Relaxed structures: P4/mbm V3B2(100) on Pnma CaSc2O4(100)

2 cells of V3B2(100) on 1 of CaSc2O4(100), with [001] along [010]; the film is strained by +4.6% and −2.6% in the plane and −0.2% along its normal. The learned potential PET-MAD placed the film on the substrate, for up to three pairs of terminations. DFT then relaxed up to 6 Å on each side of the interface, with the rest of the substrate held and the rest of the film rigid, and the same atoms of each slab alone.

The interface (16 B, 8 Ca, 32 O, 16 Sc and 24 V atoms), relaxed in r2SCAN+rVV10:
96
Lattice="3.1395 0 0 0 11.1033 0 0 0 43.2" pbc="T T F"
Ca 2.359 9.276 6.513
O 0.787 7.644 6.652
O 0.787 10.876 7.215
O 2.355 4.758 7.821
Sc 2.355 6.735 7.811
Sc 2.354 1.167 7.919
O 0.785 2.292 8.386
O 2.356 8.765 8.776
Sc 0.786 4.314 9.015
O 0.788 6.429 9.269
Sc 0.787 9.883 9.364
O 2.355 0.263 9.691
O 2.354 3.622 10.49
Ca 0.784 1.822 10.857
Ca 2.356 7.175 10.892
O 0.785 9.201 11.28
O 0.785 5.813 12.054
O 2.355 0.845 12.471
Sc 2.355 4.363 12.471
Sc 2.355 9.858 12.558
O 0.785 3.153 13.03
O 2.355 7.95 13.421
Sc 0.785 1.245 13.893
Sc 0.785 6.74 13.98
O 0.785 10.259 13.98
O 2.355 5.29 14.397
O 2.355 1.916 15.187
Ca 0.785 3.852 15.528
Ca 2.355 9.404 15.634
O 0.785 7.467 15.974
O 0.785 10.842 16.764
Sc 2.355 1.189 17.182
O 2.355 4.707 17.182
Sc 2.355 6.797 17.268
O 0.785 2.398 17.74
O 2.355 8.705 18.132
Sc 0.785 4.306 18.604
O 0.785 6.396 18.691
Sc 0.785 9.915 18.69
O 2.355 0.261 19.108
O 2.355 3.694 19.933
Ca 0.785 1.669 20.185
Ca 2.355 7.327 20.345
O 0.785 9.164 20.642
O 0.785 5.837 21.619
O 2.355 0.928 21.791
Sc 2.355 4.408 21.867
Sc 2.355 9.859 22.056
O 0.786 3.269 22.532
O 2.355 7.901 22.735
Sc 0.786 1.177 23.187
O 0.785 10.325 23.235
Sc 0.785 6.923 23.448
O 2.355 5.504 24.19
O 2.355 1.753 24.509
Ca 0.786 3.735 24.82
V 2.356 6.086 26.133
V 2.356 1.067 26.261
B 2.356 4.115 26.992
B 2.356 9.689 26.996
V 0.786 8.097 27.166
V 0.786 2.472 27.51
V 0.786 5.3 28.035
V 0.786 10.821 28.051
B 2.356 6.895 28.335
B 2.356 1.29 28.52
V 2.356 3.476 29.118
V 2.356 9 29.072
B 2.356 0.046 29.73
B 2.356 5.656 29.681
V 0.786 1.658 30.147
V 0.786 7.25 30.06
V 0.786 4.477 30.902
V 0.786 10.006 30.92
B 2.356 2.858 31.29
B 2.356 8.403 31.275
V 2.357 0.698 31.919
V 2.357 6.25 31.919
B 2.356 4.095 32.541
B 2.356 9.646 32.541
V 0.785 2.466 32.913
V 0.785 8.018 32.913
V 0.786 5.27 33.73
V 0.786 10.821 33.73
B 2.355 1.319 34.161
B 2.355 6.871 34.161
V 2.354 3.477 34.695
V 2.354 9.029 34.695
B 2.356 0.043 35.403
B 2.356 5.594 35.403
V 0.785 1.656 35.785
V 0.785 7.208 35.785
V 0.785 4.359 36.522
V 0.785 9.911 36.522
B 2.356 2.933 36.716
B 2.356 8.485 36.716

The slab of Pnma CaSc2O4(100) alone (8 Ca, 32 O and 16 Sc atoms), relaxed in r2SCAN+rVV10:
56
Lattice="3.1395 0 0 0 11.1033 0 0 0 32" pbc="T T F"
Ca 2.359 9.276 6.931
O 0.787 7.644 7.069
O 0.787 10.876 7.633
O 2.355 4.758 8.239
Sc 2.355 6.735 8.229
Sc 2.354 1.167 8.337
O 0.785 2.292 8.804
O 2.356 8.765 9.194
Sc 0.786 4.314 9.433
O 0.788 6.429 9.687
Sc 0.787 9.883 9.782
O 2.355 0.263 10.109
O 2.354 3.622 10.908
Ca 0.784 1.822 11.275
Ca 2.356 7.175 11.31
O 0.785 9.201 11.698
O 0.785 5.813 12.472
O 2.355 0.845 12.889
Sc 2.355 4.363 12.889
Sc 2.355 9.858 12.976
O 0.785 3.153 13.448
O 2.355 7.95 13.839
Sc 0.785 1.245 14.311
Sc 0.785 6.74 14.398
O 0.785 10.259 14.398
O 2.355 5.29 14.815
O 2.355 1.916 15.605
Ca 0.785 3.852 15.946
Ca 2.355 9.404 16.052
O 0.785 7.467 16.392
O 0.785 10.842 17.182
Sc 2.355 1.189 17.6
O 2.355 4.707 17.6
Sc 2.355 6.797 17.686
O 0.785 2.398 18.158
O 2.355 8.705 18.55
Sc 0.785 4.306 19.022
O 0.785 6.396 19.109
Sc 0.785 9.915 19.108
O 2.355 0.261 19.526
O 2.355 3.648 20.307
Ca 0.785 1.63 20.677
Ca 2.355 7.366 20.718
O 0.785 9.176 21.099
O 0.785 5.816 21.894
Sc 2.355 4.335 22.215
O 2.355 0.879 22.309
Sc 2.354 9.865 22.562
O 0.785 3.218 22.817
O 2.355 7.847 23.205
Sc 0.785 6.721 23.665
Sc 0.786 1.193 23.764
O 0.785 10.315 23.768
O 2.355 5.329 24.366
O 2.355 2.096 24.927
Ca 0.785 3.731 25.063

The strained slab of P4/mbm V3B2(100) alone (16 B and 24 V atoms), relaxed in r2SCAN+rVV10:
40
Lattice="3.1395 0 0 0 11.1033 0 0 0 24" pbc="T T F"
V 2.358 0.592 6.798
V 2.358 6.143 6.798
B 2.358 4.085 7.475
B 2.358 9.637 7.475
V 0.789 2.504 7.743
V 0.789 8.056 7.743
V 0.789 5.271 8.53
V 0.789 10.822 8.53
B 2.358 1.314 8.898
B 2.358 6.866 8.898
V 2.358 3.442 9.568
V 2.358 8.993 9.568
B 2.358 0.075 10.196
B 2.358 5.627 10.196
V 0.789 1.675 10.565
V 0.789 7.227 10.565
V 0.789 4.461 11.384
V 0.789 10.013 11.384
B 2.358 2.849 11.756
B 2.358 8.4 11.756
V 2.359 0.694 12.394
V 2.359 6.246 12.394
B 2.358 4.091 13.016
B 2.358 9.643 13.016
V 0.788 2.462 13.387
V 0.788 8.014 13.387
V 0.789 5.266 14.205
V 0.789 10.817 14.205
B 2.358 1.315 14.636
B 2.358 6.867 14.636
V 2.357 3.473 15.169
V 2.357 9.025 15.169
B 2.359 0.039 15.877
B 2.359 5.59 15.877
V 0.787 1.652 16.259
V 0.787 7.204 16.259
V 0.787 4.355 16.997
V 0.787 9.907 16.997
B 2.358 2.93 17.191
B 2.358 8.481 17.191

The interface (16 B, 8 Ca, 32 O, 16 Sc and 24 V atoms), relaxed in r2SCAN+rVV10:
96
Lattice="3.1395 0 0 0 11.1033 0 0 0 43.2" pbc="T T F"
Ca 2.359 9.276 6.594
O 0.787 7.644 6.732
O 0.787 10.876 7.296
O 2.355 4.758 7.902
Sc 2.355 6.735 7.892
Sc 2.354 1.167 8
O 0.785 2.292 8.467
O 2.356 8.765 8.857
Sc 0.786 4.314 9.096
O 0.788 6.429 9.35
Sc 0.787 9.883 9.444
O 2.355 0.263 9.772
O 2.354 3.622 10.571
Ca 0.784 1.822 10.938
Ca 2.356 7.175 10.973
O 0.785 9.201 11.361
O 0.785 5.813 12.134
O 2.355 0.845 12.552
Sc 2.355 4.363 12.552
Sc 2.355 9.858 12.639
O 0.785 3.153 13.11
O 2.355 7.95 13.502
Sc 0.785 1.245 13.974
Sc 0.785 6.74 14.06
O 0.785 10.259 14.061
O 2.355 5.29 14.478
O 2.355 1.916 15.268
Ca 0.785 3.852 15.608
Ca 2.355 9.404 15.715
O 0.785 7.467 16.055
O 0.785 10.842 16.845
Sc 2.355 1.189 17.263
O 2.355 4.707 17.263
Sc 2.355 6.797 17.349
O 0.785 2.398 17.821
O 2.355 8.705 18.213
Sc 0.785 4.306 18.685
O 0.785 6.396 18.771
Sc 0.785 9.915 18.771
O 2.355 0.261 19.189
O 2.357 3.691 20.002
Ca 0.789 1.657 20.291
Ca 2.357 7.331 20.43
O 0.789 9.166 20.732
O 0.792 5.834 21.689
O 2.362 0.886 21.89
Sc 2.362 4.416 21.914
Sc 2.362 9.839 22.156
O 0.792 3.248 22.562
O 2.361 7.886 22.823
Sc 0.793 1.145 23.301
O 0.792 10.287 23.362
Sc 0.792 6.909 23.556
O 2.363 5.516 24.268
O 2.364 1.782 24.563
Ca 0.798 3.755 24.776
V 2.365 6.264 26.308
V 2.366 1.103 26.365
B 0.795 7.784 26.608
B 0.796 2.389 26.98
V 0.797 10.12 27.058
V 0.796 4.521 27.363
B 0.796 6.656 27.915
B 0.797 1.059 27.995
V 2.366 8.332 28.177
V 2.366 2.754 28.43
V 2.366 5.545 29.139
V 2.367 11.05 29.098
B 0.797 9.477 29.395
B 0.797 3.956 29.553
V 0.797 7.339 30.087
V 0.797 1.758 30.165
B 0.797 10.691 30.717
B 0.797 5.19 30.778
V 2.367 3.568 31.145
V 2.367 9.09 31.077
V 2.367 0.783 31.963
V 2.367 6.334 31.963
B 0.797 2.388 32.33
B 0.797 7.939 32.33
V 0.797 4.548 32.937
V 0.797 10.099 32.937
B 0.796 1.156 33.62
B 0.796 6.707 33.62
V 2.366 2.746 33.963
V 2.366 8.297 33.963
V 2.365 5.534 34.763
V 2.365 11.085 34.763
B 0.797 3.858 35.109
B 0.797 9.41 35.109
V 0.797 1.737 35.915
V 0.797 7.289 35.915
B 0.796 5.098 36.289
B 0.796 10.65 36.289
V 2.365 3.694 36.626
V 2.365 9.245 36.626

The strained slab of P4/mbm V3B2(100) alone (16 B and 24 V atoms), relaxed in r2SCAN+rVV10:
40
Lattice="3.1395 0 0 0 11.1033 0 0 0 24" pbc="T T F"
V 2.4 0.89 6.909
V 2.4 6.441 6.909
B 0.83 2.29 7.239
B 0.83 7.841 7.239
V 0.83 4.505 7.627
V 0.83 10.057 7.627
B 0.83 1.067 8.443
B 0.83 6.618 8.443
V 2.4 2.771 8.764
V 2.4 8.323 8.764
V 2.4 5.516 9.582
V 2.4 11.068 9.582
B 0.83 3.94 9.921
B 0.83 9.492 9.921
V 0.83 1.77 10.589
V 0.83 7.322 10.589
B 0.83 5.162 11.202
B 0.83 10.713 11.202
V 2.4 3.548 11.572
V 2.4 9.099 11.572
V 2.4 0.777 12.421
V 2.4 6.329 12.421
B 0.83 2.382 12.787
B 0.83 7.934 12.787
V 0.83 4.542 13.394
V 0.83 10.094 13.394
B 0.829 1.15 14.077
B 0.829 6.702 14.077
V 2.399 2.74 14.42
V 2.399 8.292 14.42
V 2.398 5.529 15.22
V 2.398 11.08 15.22
B 0.83 3.853 15.566
B 0.83 9.405 15.566
V 0.83 1.732 16.372
V 0.83 7.284 16.372
B 0.829 5.093 16.746
B 0.829 10.644 16.746
V 2.398 3.688 17.083
V 2.398 9.24 17.083

The interface (16 B, 8 Ca, 32 O, 16 Sc and 24 V atoms), relaxed in r2SCAN+rVV10:
96
Lattice="3.1395 0 0 0 11.1033 0 0 0 44.8" pbc="T T F"
Ca 2.359 9.276 7.228
O 0.787 7.644 7.367
O 0.787 10.876 7.931
O 2.355 4.758 8.537
Sc 2.355 6.735 8.526
Sc 2.354 1.167 8.634
O 0.785 2.292 9.101
O 2.356 8.765 9.491
Sc 0.786 4.314 9.73
O 0.788 6.429 9.984
Sc 0.787 9.883 10.079
O 2.355 0.263 10.406
O 2.354 3.622 11.205
Ca 0.784 1.822 11.572
Ca 2.356 7.175 11.608
O 0.785 9.201 11.995
O 0.785 5.813 12.769
O 2.355 0.845 13.186
Sc 2.355 4.363 13.186
Sc 2.355 9.858 13.273
O 0.785 3.153 13.745
O 2.355 7.95 14.136
Sc 0.785 1.245 14.608
Sc 0.785 6.74 14.695
O 0.785 10.259 14.695
O 2.355 5.29 15.112
O 2.355 1.916 15.903
Ca 0.785 3.852 16.243
Ca 2.355 9.404 16.349
O 0.785 7.467 16.689
O 0.785 10.842 17.48
Sc 2.355 1.189 17.897
O 2.355 4.707 17.897
Sc 2.355 6.797 17.984
O 0.785 2.398 18.456
O 2.355 8.705 18.847
Sc 0.785 4.306 19.319
O 0.785 6.396 19.406
Sc 0.785 9.915 19.406
O 2.355 0.261 19.823
O 2.354 3.607 20.579
Ca 0.784 1.651 20.969
Ca 2.354 7.337 21.012
O 0.785 9.185 21.395
O 0.784 5.805 22.135
Sc 2.354 4.335 22.502
O 2.354 0.885 22.681
Sc 2.354 9.832 22.847
O 0.784 3.157 23.121
O 2.354 7.851 23.491
Sc 0.784 6.714 23.963
O 0.784 10.305 24.044
Sc 0.784 1.16 24.06
O 2.354 5.274 24.41
Ca 0.784 3.906 25.345
O 2.353 2.123 25.392
B 0.783 0.167 27.193
V 2.352 1.624 27.206
B 0.782 5.839 27.186
V 2.352 7.241 27.414
V 2.352 10.065 28.145
V 2.352 4.565 28.193
B 0.782 2.885 28.437
B 0.782 8.442 28.531
V 0.782 0.773 29.223
V 0.782 6.328 29.234
B 0.782 4.142 29.737
B 0.782 9.711 29.755
V 2.352 2.546 30.128
V 2.352 8.119 30.191
V 2.352 5.302 31.005
V 2.352 10.859 30.99
B 0.782 1.381 31.38
B 0.782 6.935 31.394
V 0.782 3.543 31.986
V 0.782 9.098 32
B 0.782 0.14 32.636
B 0.782 5.691 32.636
V 2.352 1.757 33
V 2.352 7.309 33
V 2.353 4.53 33.824
V 2.353 10.082 33.824
B 0.783 2.929 34.205
B 0.783 8.48 34.205
V 0.783 0.757 34.82
V 0.783 6.308 34.82
B 0.782 4.186 35.501
B 0.782 9.738 35.501
V 2.353 2.598 35.869
V 2.353 8.149 35.869
V 2.355 5.369 36.612
V 2.355 10.92 36.612
B 0.783 1.385 36.911
B 0.783 6.936 36.911
V 0.78 3.402 37.584
V 0.78 8.954 37.584

The strained slab of P4/mbm V3B2(100) alone (16 B and 24 V atoms), relaxed in r2SCAN+rVV10:
40
Lattice="3.1395 0 0 0 11.1033 0 0 0 24" pbc="T T F"
B 0.782 0.203 6.786
B 0.782 5.755 6.786
V 2.351 1.645 7.027
V 2.351 7.197 7.027
V 2.351 4.503 7.743
V 2.351 10.055 7.743
B 0.782 2.884 8.121
B 0.782 8.435 8.121
V 0.782 0.763 8.823
V 0.782 6.315 8.823
B 0.782 4.149 9.357
B 0.782 9.7 9.357
V 2.351 2.555 9.789
V 2.351 8.106 9.789
V 2.351 5.298 10.603
V 2.351 10.85 10.603
B 0.782 1.375 10.992
B 0.782 6.926 10.992
V 0.782 3.538 11.606
V 0.782 9.09 11.606
B 0.782 0.132 12.245
B 0.782 5.684 12.245
V 2.351 1.75 12.609
V 2.351 7.301 12.609
V 2.352 4.523 13.432
V 2.352 10.074 13.432
B 0.782 2.921 13.813
B 0.782 8.473 13.813
V 0.782 0.749 14.429
V 0.782 6.301 14.429
B 0.782 4.179 15.11
B 0.782 9.731 15.11
V 2.352 2.59 15.477
V 2.352 8.142 15.477
V 2.354 5.361 16.221
V 2.354 10.913 16.221
B 0.782 1.377 16.519
B 0.782 6.929 16.519
V 0.779 3.395 17.192
V 0.779 8.947 17.192
